Relaxed point defects in Al3PS5Cu2Mg (P-4)

Each is one defect in a periodic cell, named by the atoms that it adds and removes. Nearby atoms may have rearranged, and its site needn't be the most stable one. Unless it was free, the lattice is the bulk crystal's, which may come from another functional.

One Al vacancy (Al23Cu16Mg8P8S40, charge -3), loosely relaxed in r2SCAN:
95
Lattice="7.6007 7.6007 0 -7.6007 7.6007 0 0 0 16.1218" pbc="T T T"
Al -1.842 1.936 0.084
Al -2.02 9.539 0.095
P 0.13 1.903 1.285
S -3.8 5.673 1.303
S 3.799 5.704 1.301
S -3.824 9.503 1.297
S 3.799 9.509 1.306
P -0.029 5.691 1.364
P 0.038 9.504 1.365
P -0.033 13.297 1.367
Cu -3.796 3.795 2.625
Cu -3.751 7.644 2.556
Cu 3.804 7.603 2.606
Cu -3.752 11.354 2.564
Al -0.012 0.084 2.655
Al -0.006 3.716 2.659
Al -0.002 7.591 2.713
Al -0.002 11.404 2.721
S -1.902 3.791 3.994
S 1.914 3.819 3.96
S -5.685 7.573 3.954
S -1.893 7.604 4.003
S 1.908 7.577 3.991
S 5.692 7.612 3.992
S -1.891 11.399 4.005
S 1.904 11.418 3.996
Al -1.884 1.903 5.224
Al 1.879 5.673 5.222
Al -1.881 9.504 5.226
Al 1.879 13.32 5.223
Cu 1.882 1.895 5.26
Cu -1.872 5.693 5.319
Cu 1.877 9.497 5.305
Cu -1.873 13.311 5.318
S -3.862 5.695 6.535
S 3.739 5.684 6.536
S -3.747 9.512 6.524
S 3.857 9.512 6.535
S -0.057 1.912 6.577
S 0.072 5.683 6.599
S -0.064 9.513 6.593
S 0.071 13.295 6.599
Mg -3.815 7.609 8.019
Mg 3.797 7.598 8.013
Mg 0.008 0.011 8.059
Mg -3.801 3.803 8.056
Mg 0.001 3.79 8.1
Mg 3.791 3.793 8.06
Mg -0.003 7.599 8.057
Mg -0.005 11.403 8.099
S -1.921 7.539 9.516
S 5.688 7.537 9.515
S -5.692 7.675 9.541
S 1.91 7.666 9.525
S 1.906 3.738 9.592
S -1.912 3.858 9.581
S 1.909 11.337 9.581
S -1.918 11.455 9.58
Cu -5.706 5.719 10.829
Cu 1.897 5.722 10.83
Cu -1.923 9.472 10.836
Cu 5.721 9.472 10.831
Al -1.912 5.727 10.88
Al 5.699 5.723 10.877
Al -5.701 9.49 10.923
Al 1.901 9.48 10.882
S -3.787 5.693 12.124
S -0.029 5.705 12.12
S 3.821 5.711 12.118
S 0.011 9.509 12.125
S 3.788 9.505 12.121
S -0.024 13.284 12.125
S 0.01 1.908 12.153
S -3.816 9.507 12.153
Al -0.014 7.599 13.407
Al 3.806 7.602 13.401
Al -7.522 7.581 13.454
Al -3.885 7.589 13.455
Cu -0.002 11.401 13.523
Cu 3.797 11.403 13.504
Cu 3.749 3.842 13.563
Cu 0.039 3.851 13.564
S -1.925 3.777 14.818
S 1.896 3.83 14.817
P -5.704 7.631 14.822
P -1.913 7.624 14.758
P 1.901 7.597 14.755
P 5.701 7.619 14.755
S -1.903 11.376 14.817
S 1.908 11.404 14.814
Al 1.927 5.593 16.068
Al -5.675 5.717 16.082
Al -1.95 5.66 16.099
Al 5.642 5.652 16.098
Al 1.956 9.54 16.105

One Al vacancy (Al23Cu16Mg8P8S40, charge -2, atomic moments summing to 0.8 μB), loosely relaxed in r2SCAN:
95
Lattice="7.6007 7.6007 0 -7.6007 7.6007 0 0 0 16.1218" pbc="T T T"
Al -1.837 1.931 0.087
Al -1.99 9.53 0.075
P 0.132 1.908 1.284
S -3.801 5.695 1.298
S 3.802 5.682 1.311
S -3.838 9.506 1.257
S 3.798 9.519 1.311
P -0.03 5.687 1.369
P 0.037 9.505 1.37
P -0.032 13.303 1.365
Cu -3.764 7.657 2.544
Cu -3.797 3.81 2.613
Cu 3.805 7.6 2.586
Cu -3.754 11.324 2.555
Al -0.017 0.089 2.651
Al -0.017 3.713 2.667
Al 0.007 7.59 2.714
Al 0.004 11.412 2.721
S -1.908 3.793 3.993
S 1.905 3.819 3.961
S -5.693 7.577 3.956
S -1.896 7.624 3.99
S 1.912 7.577 3.984
S 5.69 7.617 3.981
S -1.888 11.393 4.001
S 1.906 11.423 3.992
Al -1.89 1.903 5.232
Al 1.881 5.677 5.231
Al 1.878 13.319 5.235
Cu 1.879 1.898 5.265
Cu -1.881 5.704 5.307
Al -1.883 9.508 5.251
Cu 1.881 9.497 5.299
Cu -1.876 13.316 5.308
S -3.86 5.7 6.534
S 3.742 5.684 6.532
S -3.753 9.509 6.529
S 3.853 9.512 6.535
S -0.06 1.911 6.572
S 0.062 5.687 6.585
S -0.057 9.512 6.588
S 0.063 13.297 6.591
Mg -3.812 7.607 8.032
Mg 3.798 7.597 8.017
Mg 0.003 0.01 8.062
Mg -3.8 3.805 8.059
Mg 0 3.793 8.095
Mg 3.79 3.795 8.065
Mg -0.002 7.597 8.058
Mg -0.004 11.404 8.099
S -1.913 7.537 9.527
S 5.687 7.535 9.524
S -5.696 7.67 9.545
S 1.91 7.662 9.531
S 1.902 3.743 9.593
S -1.909 3.849 9.584
S 1.908 11.339 9.583
S -1.916 11.446 9.585
Cu -5.706 5.716 10.833
Cu 1.896 5.726 10.83
Cu -1.921 9.469 10.845
Cu 5.72 9.469 10.838
Al -1.912 5.716 10.876
Al 5.704 5.714 10.873
Al -5.701 9.489 10.913
Al 1.901 9.481 10.879
S -3.785 5.689 12.127
S -0.023 5.694 12.131
S 3.819 5.702 12.125
S 0.015 9.504 12.136
S 3.785 9.501 12.13
S -0.024 13.282 12.131
S 0.012 1.905 12.157
S -3.819 9.503 12.157
Al -7.523 7.579 13.45
Al -3.89 7.582 13.446
Al -0.007 7.596 13.406
Al 3.81 7.6 13.401
Cu 0.003 11.401 13.522
Cu 3.798 11.401 13.501
Cu 0.041 3.852 13.582
Cu 3.754 3.858 13.563
P -1.914 7.625 14.75
S -1.928 3.778 14.828
S 1.908 3.826 14.81
P -5.705 7.635 14.82
P 1.907 7.588 14.764
P 5.702 7.62 14.76
S -1.9 11.374 14.821
S 1.913 11.401 14.817
Al 1.919 5.599 16.088
Al -5.69 5.72 16.071
Al -1.938 5.67 16.091
Al 5.655 5.658 16.095
Al 1.951 9.539 16.107

One interstitial S atom (Al24Cu16Mg8P8S41, charge -2), loosely relaxed in r2SCAN:
97
Lattice="7.6007 7.6007 0 -7.6007 7.6007 0 0 0 16.1218" pbc="T T T"
Al -1.913 1.956 0.036
Al -1.952 9.558 0.034
S -3.798 5.724 1.247
P -0.015 5.699 1.317
S 3.806 5.678 1.254
S -3.832 9.515 1.309
S 3.787 9.522 1.295
P -0.014 13.319 1.317
P 0.04 1.916 1.378
P 0.032 9.514 1.354
Cu 3.765 7.578 2.542
Cu -3.844 3.846 2.56
Cu 3.807 3.811 2.62
Cu -3.796 7.6 2.607
Al -0.009 3.825 2.743
Al 0.034 7.588 2.698
Al 7.595 7.599 2.735
Al 0.03 11.434 2.704
S -1.968 3.832 3.903
S -1.863 7.594 3.917
S 5.633 7.589 3.896
S -1.861 11.429 3.925
S 1.907 3.847 3.96
S -5.691 7.571 3.958
S 1.923 7.573 3.958
S 1.914 11.456 3.964
Al 5.567 9.51 5.134
Al -1.774 9.511 5.155
Cu 1.859 9.512 5.236
Cu 1.868 1.917 5.266
Al -5.711 5.722 5.283
Cu -1.886 5.704 5.306
Al 1.889 5.699 5.275
Cu -1.867 13.323 5.306
S -3.586 9.511 6.341
S -0.261 1.91 6.38
S 3.751 5.651 6.54
S 3.774 9.517 6.504
S 0.062 5.647 6.587
S -3.854 5.758 6.555
S -0.01 9.518 6.56
S 0.067 13.361 6.6
Mg -3.766 3.826 8.04
Mg -0.038 7.586 8.036
Mg 3.841 7.59 8.004
Mg 3.57 3.719 8.131
Mg -7.372 7.708 8.143
Mg -4.031 7.702 8.122
Mg -0.031 11.43 8.071
Mg 0.227 3.712 8.153
S 1.901 1.911 8.298
S -1.85 3.85 9.534
S -1.959 7.536 9.5
S 5.748 7.536 9.495
S 1.91 7.713 9.492
S 1.91 11.297 9.55
S -1.961 11.452 9.535
S -5.694 7.169 9.939
S 1.904 4.227 9.96
Al -5.699 9.489 10.581
Al -1.894 5.707 10.824
Al 5.694 5.708 10.824
Cu -1.909 9.477 10.79
Al 1.903 9.481 10.84
Cu 5.722 9.473 10.789
Cu 1.901 6.106 11.12
Cu 1.9 12.925 11.153
S -3.852 9.517 12.043
S 0.055 1.921 12.053
S 0.009 9.531 12.115
S 3.798 9.525 12.106
S -3.68 5.615 12.23
S -0.081 5.754 12.213
S 3.884 5.754 12.208
S -0.121 13.218 12.236
Al 0.002 0.028 13.3
Al -3.801 7.627 13.288
Al -0.022 7.659 13.389
Al 3.822 7.657 13.38
Cu -3.803 11.367 13.432
Cu 0.004 3.773 13.451
Cu -0.027 11.335 13.571
Cu 3.827 11.328 13.554
P -5.694 7.598 14.691
P 1.905 7.598 14.74
P -1.936 7.675 14.746
P 5.726 7.673 14.748
S -1.87 3.783 14.825
S 1.911 3.803 14.77
S -1.948 11.385 14.823
S 1.909 11.406 14.81
Al -5.669 5.69 16.082
Al -1.942 5.693 16.055
Al 1.935 5.65 16.087
Al 5.661 5.692 16.057
Al -5.661 9.536 16.069
Al 1.946 9.536 16.093

One interstitial S atom (Al24Cu16Mg8P8S41, charge -1, atomic moments summing to 0.8 μB), loosely relaxed in r2SCAN:
97
Lattice="7.6007 7.6007 0 -7.6007 7.6007 0 0 0 16.1218" pbc="T T T"
Al -1.92 1.959 0.032
Al -1.945 9.562 0.032
S -3.797 5.72 1.255
P -0.016 5.698 1.324
S 3.807 5.683 1.259
S -3.825 9.519 1.301
S 3.786 9.526 1.291
P -0.017 13.317 1.325
P 0.035 1.92 1.368
P 0.033 9.515 1.352
Cu 3.779 7.589 2.547
Cu -3.838 3.84 2.569
Cu 3.807 3.812 2.616
Cu -3.797 7.603 2.601
Al -0.009 3.822 2.741
Al 0.027 7.592 2.704
Al 7.594 7.604 2.73
Al 0.025 11.429 2.709
S -1.958 3.826 3.913
S -5.691 7.575 3.95
S -1.876 7.599 3.923
S 5.646 7.594 3.91
S -1.872 11.423 3.929
S 1.908 3.839 3.952
S 1.926 7.57 3.953
S 1.913 11.447 3.964
Al 5.61 9.512 5.143
Al -1.812 9.512 5.16
Cu 1.867 9.505 5.241
Cu 1.874 1.909 5.263
Al -5.71 5.718 5.265
Cu -1.876 5.706 5.299
Al 1.891 5.695 5.262
Cu -1.876 13.317 5.301
S -0.204 1.902 6.405
S -3.634 9.502 6.37
S 3.75 5.641 6.537
S -3.85 5.74 6.54
S -0.03 9.515 6.543
S 3.801 9.514 6.493
S 0.065 5.637 6.581
S 0.066 13.344 6.585
Mg -3.761 3.814 8.024
Mg -0.039 7.584 8.008
Mg 3.841 7.587 7.979
Mg 0.189 3.701 8.134
Mg 3.609 3.709 8.113
Mg -7.431 7.669 8.118
Mg -3.972 7.661 8.096
Mg -0.038 11.418 8.053
S -5.696 9.429 8.491
S -1.857 3.852 9.54
S -1.942 7.55 9.502
S 5.73 7.55 9.5
S 1.908 7.729 9.464
S 1.907 11.295 9.54
S -1.954 11.453 9.542
S 1.903 4.245 9.887
S -5.697 7.129 9.901
Al 1.9 1.921 10.709
Al -1.882 5.716 10.812
Al 5.681 5.717 10.811
Cu -1.9 9.485 10.797
Al 1.901 9.475 10.836
Cu 5.707 9.485 10.796
Cu 1.897 6.111 11.064
Cu 1.898 12.915 11.157
S 0.036 1.936 12.077
S -3.836 9.529 12.067
S 0.015 9.528 12.114
S 3.787 9.523 12.105
S -3.69 5.651 12.206
S -0.068 5.745 12.197
S 3.868 5.751 12.188
S -0.113 13.25 12.214
Al -0.003 0.041 13.33
Al -3.797 7.641 13.32
Al -0.022 7.654 13.392
Al 3.819 7.654 13.383
Cu 0.003 3.792 13.483
Cu -3.803 11.392 13.453
Cu -0.02 11.362 13.545
Cu 3.818 11.358 13.522
P -5.695 7.594 14.702
P 1.903 7.601 14.739
P 5.717 7.668 14.748
S -1.888 3.789 14.814
S 1.913 3.809 14.78
P -1.929 7.668 14.751
S -1.937 11.393 14.813
S 1.91 11.414 14.799
Al -5.669 5.682 16.097
Al -1.942 5.689 16.067
Al 1.934 5.658 16.098
Al 5.659 5.69 16.067
Al -5.659 9.541 16.077
Al 1.945 9.544 16.091

One interstitial P atom (Al24Cu16Mg8P9S40, charge +1), loosely relaxed in r2SCAN:
97
Lattice="7.6007 7.6007 0 -7.6007 7.6007 0 0 0 16.1218" pbc="T T T"
Al 2.034 9.502 0.002
Al 1.871 13.119 0.031
Al 1.891 5.827 0.05
Al -1.626 9.534 0.056
P -5.875 8.443 0.436
S -3.823 5.666 1.283
S 3.79 5.734 1.295
S 3.852 9.492 1.33
P -0.083 1.77 1.353
P -0.042 5.683 1.391
P -0.068 13.222 1.403
P 0.215 9.466 1.452
S -3.277 9.781 1.545
Cu -4.109 7.747 2.274
Cu -3.772 3.8 2.636
Al 0.07 3.755 2.714
Cu 3.796 7.609 2.674
Cu 3.891 4.038 2.841
Al -0.005 7.563 2.813
Al 0.033 11.364 2.823
Al -0.077 15.116 2.805
S -1.85 3.733 3.94
S 1.939 3.788 3.998
S 1.918 7.547 4.023
S -5.717 7.576 3.97
S -1.951 7.625 3.956
S 1.964 11.417 4.012
S 5.647 7.577 4.059
S -1.816 11.42 4.134
Cu -1.835 5.691 5.239
Al -1.881 1.891 5.28
Cu 1.858 1.863 5.312
Al -5.672 5.7 5.273
Al 1.891 5.669 5.295
Al -1.878 9.46 5.293
Cu 1.881 9.49 5.315
Cu -1.839 13.329 5.444
S -3.792 5.68 6.513
S -3.771 9.477 6.532
S 3.851 9.51 6.541
S -0.06 1.898 6.606
S 0.051 5.663 6.592
S 3.745 5.666 6.575
S -0.045 9.468 6.607
S 0.127 13.298 6.636
Mg -3.825 7.575 8.023
Mg 3.777 7.598 8.028
Mg -0.035 3.787 8.115
Mg 3.756 3.755 8.06
Mg -0.024 7.564 8.083
Mg 7.59 7.601 8.098
Mg -0.021 11.375 8.092
Mg 3.775 11.402 8.057
S 5.659 7.505 9.548
S 1.878 3.739 9.606
S -1.948 3.83 9.605
S -1.95 7.525 9.552
S -5.696 7.649 9.569
S 1.893 7.627 9.551
S 1.888 11.34 9.59
S -1.951 11.386 9.572
Al 5.645 5.649 10.823
Cu 5.661 9.446 10.822
Al 1.873 9.469 10.844
Cu 1.885 13.303 10.836
Al 1.868 1.879 10.869
Al -1.949 5.699 10.865
Cu 1.884 5.704 10.854
Cu -1.967 9.444 10.854
S -0.023 1.894 12.139
S -0.056 5.685 12.134
S -0.024 9.493 12.112
S 3.75 9.482 12.123
S -0.072 13.229 12.09
S 3.796 5.617 12.155
S -3.817 5.67 12.169
S -3.871 9.495 12.196
Al 7.462 7.543 13.285
Al 3.745 7.563 13.332
Cu -0.113 3.79 13.446
Al -3.845 7.576 13.407
Al -0.056 7.6 13.363
Cu 0.005 11.358 13.467
Cu 3.765 11.354 13.497
Cu -3.834 11.336 13.647
P -5.864 7.316 14.654
P 1.866 7.633 14.717
P 5.629 7.583 14.721
S -1.941 3.785 14.805
S 1.791 4.055 14.768
P -1.934 7.632 14.791
S 1.879 11.315 14.806
S -1.878 11.365 14.823
Al -4.625 10.252 15.967
Al -1.962 5.649 16.117
Al 5.653 5.663 16.115
Al 5.627 9.512 16.07

One interstitial P atom (Al24Cu16Mg8P9S40, charge +3), relaxed in r2SCAN:
97
Lattice="7.6007 7.6007 0 -7.6007 7.6007 0 0 0 16.1218" pbc="T T T"
S -3.815 9.521 1.202
S -3.784 5.682 1.302
P -0.028 5.699 1.341
S 3.815 5.694 1.303
S 3.789 9.513 1.313
P -0.032 13.289 1.338
P 0.003 1.91 1.367
P 0.047 9.514 1.374
Cu 3.823 3.855 2.607
Cu -3.786 7.54 2.59
Cu 3.8 7.605 2.601
Cu 3.799 11.397 2.622
Al -0.094 3.82 2.701
Al 0.062 7.591 2.704
Al 7.507 7.584 2.683
Al 0.059 11.417 2.725
P -3.996 9.493 3.667
S -1.936 3.786 3.995
S 1.832 3.956 3.976
S -5.773 7.441 3.972
S -1.835 7.57 4.023
S 1.933 7.614 3.982
S 5.663 7.621 3.981
S -1.833 11.439 4.041
S 1.931 11.386 3.994
Cu 1.87 1.9 5.166
Al -1.89 1.901 5.267
Cu -1.879 5.672 5.338
Cu 5.731 5.75 5.339
Al -1.816 9.503 5.336
Cu 1.914 9.496 5.326
Al 1.882 5.823 5.351
Al 1.879 13.177 5.354
S 0.002 1.908 6.528
S -3.844 5.683 6.562
S 0.036 5.716 6.607
S 3.76 5.709 6.558
S -3.736 9.507 6.577
S -0.009 9.508 6.618
S 3.875 9.508 6.555
S 0.038 13.274 6.615
Mg 0 0.009 8.081
Mg -0.001 3.796 8.106
Mg 3.791 3.842 8.126
Mg -3.812 7.563 8.103
Mg 0.004 7.606 8.133
Mg 3.808 7.619 8.083
Mg 3.808 11.385 8.109
Mg 0.006 11.394 8.161
S -1.895 3.833 9.596
S 1.89 3.761 9.596
S -1.912 7.539 9.567
S 5.706 7.543 9.555
S -5.712 7.664 9.558
S 1.918 7.665 9.571
S -1.911 11.433 9.607
S 1.919 11.37 9.612
Cu -5.706 5.733 10.849
Cu 1.894 5.726 10.841
Cu 5.703 9.472 10.843
Al 1.891 1.899 10.869
Al -1.9 5.696 10.871
Al 5.7 5.706 10.866
Cu -1.891 9.468 10.851
Al 1.907 9.504 10.875
S 0.013 1.923 12.147
S -3.786 5.683 12.139
S -0.016 5.676 12.144
S 3.816 5.688 12.13
S -3.818 9.522 12.126
S 0.021 9.519 12.149
S 3.788 9.52 12.141
S -0.022 13.277 12.145
Al -3.807 7.61 13.331
Al 3.805 7.601 13.347
Al 0.012 7.595 13.354
Al 7.589 7.599 13.35
Cu -0.005 3.803 13.513
Cu 3.798 3.802 13.465
Cu 0.006 11.401 13.513
Cu 3.8 11.399 13.497
P -5.7 7.568 14.729
P -1.911 7.625 14.721
P 1.912 7.58 14.74
P 5.695 7.627 14.743
S -1.913 3.794 14.814
S 1.917 3.821 14.795
S -1.919 11.394 14.787
S 1.914 11.411 14.813
Al 1.821 1.933 16.001
Al -1.802 9.544 16.049
Al -1.933 5.68 16.059
Al 1.924 5.667 16.108
Al 5.665 5.673 16.058
Al 1.966 9.528 16.081
Al 5.64 9.542 16.118
Al 1.923 13.263 16.112

One interstitial P atom (Al24Cu16Mg8P9S40, charge -1), relaxed in r2SCAN:
97
Lattice="7.6007 7.6007 0 -7.6007 7.6007 0 0 0 16.1218" pbc="T T T"
Al 1.896 5.671 0.004
Al -1.947 9.553 0.011
Al 5.642 9.557 0.018
Al 1.893 13.269 0
S -3.827 5.683 1.264
P -0.07 5.718 1.337
S 3.777 5.727 1.266
S -3.838 9.523 1.287
S 3.764 9.528 1.304
P -0.07 13.294 1.337
P -0.011 1.916 1.363
P 0 9.521 1.372
Cu -3.895 7.591 2.539
Cu 3.708 3.835 2.558
Cu 3.766 7.614 2.599
Cu 3.767 11.42 2.619
Al -0.076 3.83 2.719
Al -0.057 7.611 2.729
Al 7.527 7.594 2.708
Al -0.054 11.417 2.744
S 1.827 3.884 3.924
S -5.77 7.545 3.918
S -2.014 7.579 3.88
S 1.871 7.566 3.948
S -2.008 11.446 3.891
S -1.957 3.797 3.981
S 5.642 7.629 3.971
S 1.871 11.461 3.958
Al -2.363 9.511 5.03
Cu 1.472 1.911 5.052
Cu 2.059 9.512 5.126
Al -1.91 1.912 5.255
Cu -1.914 5.722 5.298
Al 1.854 5.715 5.291
Cu 5.69 5.709 5.297
Al 1.855 13.313 5.29
S -4.252 9.514 6.309
S -3.868 5.731 6.548
S 3.736 5.682 6.543
S -0.16 1.926 6.628
S 0.02 5.742 6.598
S 3.888 9.519 6.557
S 0.021 13.279 6.597
P -1.421 9.524 7.041
S 0.738 9.533 6.966
Mg -3.503 7.781 7.891
Mg -3.48 11.237 7.903
Mg -3.797 3.834 8.083
Mg 0.084 3.838 8.108
Mg -7.527 7.599 8.076
Mg 3.787 7.588 8.055
Mg -0.001 7.601 8.201
Mg 0.023 11.447 8.233
S 2.065 3.753 9.506
S 5.728 7.545 9.535
S -5.543 7.685 9.46
S -1.861 3.836 9.589
S -1.888 7.471 9.714
S 1.967 7.611 9.661
S 1.983 11.435 9.704
S -1.873 11.515 9.753
Al -5.637 9.502 10.784
Cu 5.729 9.468 10.823
Al -1.895 5.637 10.948
Cu 1.939 5.633 10.86
Cu -5.658 5.848 10.865
Al 5.712 5.78 10.938
Cu -1.877 9.48 10.879
Al 1.94 9.509 10.874
S 0.073 1.935 12.091
S -3.815 9.524 12.148
S -3.78 5.673 12.21
S 0.016 5.656 12.179
S 3.833 5.713 12.199
S 0.054 9.53 12.159
S 3.822 9.526 12.151
S 0.022 13.341 12.17
Al 0.015 0.056 13.367
Al -3.807 7.619 13.368
Al 0.005 7.605 13.362
Al 3.797 7.63 13.387
Cu 0.003 3.775 13.521
Cu 3.791 3.799 13.511
Cu -0.011 11.427 13.511
Cu 3.782 11.381 13.538
P -1.909 7.643 14.736
P 5.703 7.656 14.744
S -1.91 3.79 14.808
S 1.902 3.816 14.818
P -5.703 7.6 14.757
P 1.893 7.593 14.753
S -1.919 11.395 14.809
S 1.883 11.412 14.821
Al 1.913 1.947 16.101
Al -1.976 5.682 16.068
Al 5.628 5.684 16.067
Al 1.917 9.541 16.104

One interstitial P atom (Al24Cu16Mg8P9S40, charge -3), relaxed in r2SCAN:
97
Lattice="7.6007 7.6007 0 -7.6007 7.6007 0 0 0 16.1218" pbc="T T T"
Al 1.878 5.675 0.047
Al -1.89 9.539 0.011
Al 1.896 9.54 0.015
Al 1.834 13.22 0.042
S -3.811 5.655 1.177
S 3.848 5.654 1.165
S -3.821 9.499 1.232
P 0.012 1.883 1.338
S 3.816 9.509 1.26
P -0.043 5.791 1.436
P 0.012 9.457 1.386
P -0.043 13.079 1.457
Cu -3.994 7.538 2.441
Cu 4.035 7.541 2.434
Cu -3.686 3.823 2.539
Cu 3.709 3.809 2.515
Al -0.043 15.09 2.622
Al -0.024 3.822 2.675
Al -0.005 7.734 3.078
Al -0.002 10.956 3.232
S 2.248 7.305 3.788
S -2.238 7.551 3.826
S 1.862 3.747 3.891
S -5.787 7.549 3.883
S -2.131 11.449 3.946
S -1.885 3.788 3.973
S 5.74 7.607 3.975
S 2.138 11.546 3.953
P 0.117 9.178 4.923
Cu 1.548 1.841 5.096
Al -1.835 1.903 5.214
Al 2.022 5.615 5.181
Al -5.618 5.742 5.249
Cu -1.867 5.785 5.235
Al -2.128 9.499 5.252
Cu -1.873 13.286 5.308
Cu 2.176 9.499 5.465
S -4.203 9.449 6.327
S 0.133 5.759 6.464
S -0.119 1.958 6.638
S 3.801 5.585 6.607
S -3.792 5.768 6.593
S 4.006 9.495 6.637
S 0.11 13.27 6.562
Mg 0.214 8.032 7.377
S -1.5 9.726 7.516
Mg 3.841 7.516 8.047
Mg -7.512 7.601 8.033
Mg -3.551 7.8 7.987
Mg -3.573 11.159 8.002
Mg -3.765 3.863 8.062
Mg 0.072 3.938 8.065
Mg -0.097 11.502 8.227
S 1.827 7.715 9.37
S 2.01 3.772 9.532
S 5.759 7.575 9.537
S -5.581 7.691 9.492
S -1.854 3.834 9.575
S -1.754 7.447 9.568
S 1.923 11.387 9.574
S -1.931 11.583 9.846
Cu 1.898 5.794 10.733
Cu -1.89 1.893 10.826
Cu -5.682 5.786 10.817
Cu -1.898 9.402 10.832
Al -5.669 9.516 10.807
Al 1.903 9.472 10.778
Al -1.875 5.693 10.861
Al 5.696 5.841 10.975
S 0.052 1.927 12.109
S -3.769 5.669 12.139
S 0.024 5.684 12.131
S -3.825 9.513 12.136
S 0.059 9.509 12.106
S 3.772 9.514 12.098
S 3.764 5.769 12.155
S 0.024 13.346 12.172
Al 0.033 0.047 13.394
Al -3.798 7.59 13.359
Al 0.019 7.608 13.356
Al 3.779 7.644 13.405
Cu 0.011 3.806 13.5
Cu 3.778 3.828 13.488
Cu 0.014 11.396 13.495
Cu 3.797 11.39 13.505
P -1.893 7.625 14.718
P 5.708 7.62 14.733
S -1.891 3.798 14.786
S 1.891 3.828 14.811
P -5.681 7.562 14.76
P 1.89 7.596 14.771
S -1.902 11.368 14.755
S 1.901 11.39 14.8
Al -1.916 1.944 16.104
Al 1.929 1.935 16.076
Al -1.894 5.684 16.099
Al -1.844 13.22 16.085

One interstitial P atom (Al24Cu16Mg8P9S40, charge +2, atomic moments summing to 0.6 μB), relaxed in r2SCAN:
97
Lattice="7.6007 7.6007 0 -7.6007 7.6007 0 0 0 16.1218" pbc="T T T"
Al -1.927 1.945 0.008
S -3.762 9.515 1.169
S -3.781 5.677 1.292
P -0.014 5.698 1.342
S 3.816 5.702 1.294
S 3.811 9.51 1.31
P -0.016 13.292 1.339
P 0.043 1.909 1.382
P 0.065 9.514 1.367
Cu 3.813 3.868 2.613
Cu -3.791 7.525 2.603
Cu 3.801 7.605 2.608
Cu 3.8 11.396 2.624
Al -0.072 3.824 2.72
Al 0.053 7.592 2.712
Al 7.526 7.579 2.704
Al 0.052 11.417 2.729
P -4.129 9.496 3.63
S -1.932 3.784 3.995
S 1.824 3.984 4.012
S -5.781 7.413 4.006
S -1.842 7.528 3.994
S 1.933 7.628 3.985
S 5.666 7.622 3.988
S 1.93 11.37 3.996
S -1.842 11.475 4.005
Al -1.951 9.501 5.229
Al -1.902 1.903 5.266
Cu 1.865 1.898 5.267
Cu -1.858 5.656 5.348
Cu 5.743 5.753 5.347
Al 1.884 5.843 5.359
Cu 1.862 9.495 5.359
Al 1.881 13.156 5.362
S -0.038 1.909 6.564
S -3.834 5.675 6.566
S 0.049 5.72 6.629
S 3.768 5.715 6.565
S -3.778 9.508 6.62
S -0.118 9.508 6.557
S 3.854 9.509 6.552
S 0.046 13.268 6.631
Mg 0.002 3.805 8.117
Mg 3.792 3.843 8.126
Mg -7.598 7.599 8.089
Mg -3.81 7.56 8.101
Mg -0.019 7.64 8.099
Mg 3.808 7.62 8.079
Mg -0.018 11.362 8.127
Mg 3.806 11.383 8.106
S 1.901 7.677 9.548
S -1.899 3.83 9.6
S 1.894 3.768 9.606
S -1.911 7.536 9.57
S 5.703 7.544 9.557
S -5.707 7.662 9.565
S -1.911 11.438 9.612
S 1.901 11.36 9.594
Cu -5.697 5.72 10.84
Cu 1.901 5.746 10.832
Cu -1.886 9.47 10.846
Cu 5.709 9.47 10.848
Al 1.898 1.9 10.869
Al -1.892 5.695 10.87
Al 5.706 5.71 10.869
Al 1.907 9.503 10.87
S 0.021 1.921 12.149
S -3.778 5.683 12.135
S -0.005 5.675 12.138
S 3.818 5.696 12.128
S -3.813 9.518 12.123
S 0.026 9.518 12.145
S 3.79 9.523 12.135
S -0.012 13.28 12.139
Al -3.797 7.607 13.334
Al 0.024 7.592 13.349
Al 3.814 7.609 13.349
Al 7.598 7.597 13.354
Cu -3.796 3.802 13.497
Cu -0.002 3.802 13.514
Cu 3.802 3.804 13.457
Cu 0.01 11.401 13.509
P -5.691 7.57 14.728
P -1.893 7.62 14.714
P 1.922 7.58 14.737
P 5.705 7.631 14.747
S -1.906 3.791 14.813
S 1.923 3.818 14.788
S -1.91 11.406 14.778
S 1.918 11.408 14.809
Al 1.873 1.935 16.016
Al -1.784 9.55 16.035
Al -1.921 5.676 16.063
Al 1.93 5.663 16.102
Al 1.983 9.531 16.083
Al -1.925 13.273 16.064
Al 1.931 13.258 16.105
